Relaxed surfaces of Rb2ZnBe2Te4 (Ibam)

Miller indices refer to the conventional cell with roughly a = 6.1 Å, b = 11.7 Å, c = 15.0 Å. A slab's termination, or an adsorbate's site, needn't be the most stable one. Unless it was free, the lattice is the bulk crystal's, which may come from another functional.

A (132) slab (16 Be, 16 Rb, 32 Te and 8 Zn atoms), relaxed in r2SCAN+rVV10:
72
Lattice="10.0016 0 0 -2.8697 17.544 0 0 0 28.4151" pbc="T T F"
Te 1.54 10.715 7.946
Te 4.289 7.764 8.29
Rb 2.039 14.413 8.399
Te 6.031 0.448 9.023
Be 2.403 8.886 9.123
Rb 4.98 11.27 9.278
Be 5.306 17.195 9.426
Te 7.153 4.535 9.514
Te 5.582 14.845 9.466
Rb 7.872 8.24 9.663
Zn 4.967 5.912 9.831
Te 9.714 1.38 10.007
Be 7.285 2.123 10.249
Be 0.929 10.974 10.233
Zn -2.109 14.183 10.157
Te -1.448 11.735 10.746
Rb 0.537 4.872 10.794
Te -0.175 15.557 11.083
Te 1.206 8.593 11.208
Rb 3.381 1.587 11.263
Te 2.374 12.482 11.665
Be 6.613 4.495 11.953
Be 0.111 13.27 12.11
Te 4.147 5.248 12.183
Rb 3.303 16.07 12.302
Zn 9.288 1.356 12.613
Te 5.319 9.319 12.604
Zn 2.8 10.11 12.745
Te 6.785 2.192 12.762
Te 7.912 6.287 13.073
Rb 5.834 12.972 13.118
Be 5.494 6.984 13.352
Be -0.945 15.74 13.426
Te 6.775 16.553 13.811
Rb -1.209 9.779 13.881
Te 0.984 2.866 13.995
Te -0.711 13.438 14.42
Rb 1.482 6.525 14.535
Te 0.631 17.295 14.604
Be 1.218 0.564 14.989
Be 4.781 9.32 15.063
Rb 4.441 3.332 15.298
Te 2.364 10.017 15.343
Zn 7.476 6.194 15.67
Te 3.49 14.112 15.653
Te 4.956 6.985 15.811
Zn 0.987 14.948 15.802
Rb 6.972 0.234 16.113
Te 6.128 11.056 16.232
Be 0.163 3.034 16.305
Be 3.662 11.81 16.463
Te 7.901 3.823 16.75
Te -0.932 7.711 17.207
Rb 6.894 14.717 17.152
Te 0.449 0.747 17.333
Rb -0.264 11.433 17.621
Te 1.722 4.569 17.669
Be -0.655 5.33 18.182
Be 2.99 14.181 18.166
Zn 2.383 2.121 18.259
Te 0.561 14.925 18.408
Zn 5.308 10.392 18.584
Rb 2.403 8.064 18.752
Te 4.694 1.459 18.949
Te 3.122 11.769 18.901
Be 2.1 16.653 18.989
Rb 5.296 5.034 19.137
Be 7.872 7.418 19.292
Te 4.244 15.856 19.392
Rb 8.236 1.892 20.016
Te 5.987 8.54 20.126
Te 8.735 5.589 20.469

A (130) slab (16 Be, 16 Rb, 32 Te and 8 Zn atoms), relaxed in r2SCAN+rVV10:
72
Lattice="13.116 0 0 4.933 12.153 0 0 0 32.0969" pbc="T T F"
Rb 12.637 8.509 8.129
Te 12.204 5.282 9.679
Te 9.484 9.321 9.679
Rb 1.511 1.017 9.81
Te 15.459 7.635 10.164
Te 12.889 11.453 10.164
Be 14.325 5.637 10.62
Be 10.611 11.153 10.62
Rb 8.834 5.948 11.202
Zn 8.921 1.244 11.405
Zn 4.508 7.798 11.405
Te 11.489 1.65 11.583
Te 5.85 10.025 11.583
Be 12.372 3.991 11.722
Be 8.351 9.963 11.722
Te 4.254 0.189 12.129
Te 1.775 3.871 12.129
Rb 12.223 8.231 12.225
Rb 15.539 10.463 12.95
Te 7.996 2.765 13.234
Te 5.57 6.369 13.234
Be 10.488 2.68 13.671
Be 6.428 8.71 13.671
Te 11.33 4.974 13.815
Te 8.87 8.628 13.815
Rb 1.061 0.714 14.031
Zn 13.908 4.94 14.368
Zn 9.808 11.029 14.368
Rb 4.591 3.091 14.566
Te 14.898 7.335 14.919
Te 12.4 11.046 14.919
Be 8.317 1.196 15.13
Be 4.236 7.257 15.13
Te 10.806 1.105 15.539
Te 5.088 9.597 15.539
Rb 8.145 5.485 15.701
Rb 11.485 7.733 16.396
Te 14.542 3.62 16.558
Te 8.824 12.112 16.558
Be 15.394 5.961 16.967
Be 11.313 12.022 16.967
Te 7.23 2.172 17.178
Te 4.731 5.883 17.178
Rb 15.039 10.126 17.531
Zn 9.822 2.188 17.729
Zn 5.722 8.278 17.729
Rb 0.52 0.35 18.066
Te 10.76 4.59 18.282
Te 8.3 8.244 18.282
Be 13.202 4.507 18.425
Be 9.142 10.538 18.425
Te 14.06 6.849 18.863
Te 11.634 10.452 18.863
Rb 4.091 2.754 19.147
Rb 7.406 4.987 19.872
Te 10.443 0.876 19.968
Te 4.739 9.347 19.968
Be 11.279 3.255 20.375
Be 7.258 9.226 20.375
Te 13.78 3.192 20.514
Te 8.14 11.568 20.514
Zn 15.122 5.42 20.692
Zn 10.709 11.973 20.692
Rb 10.796 7.269 20.895
Be 9.019 2.065 21.477
Be 5.305 7.58 21.477
Te 6.741 1.765 21.933
Te 4.171 5.583 21.933
Rb 0.07 0.047 22.287
Te 10.146 3.896 22.418
Te 7.426 7.936 22.418
Rb 6.993 4.709 23.968
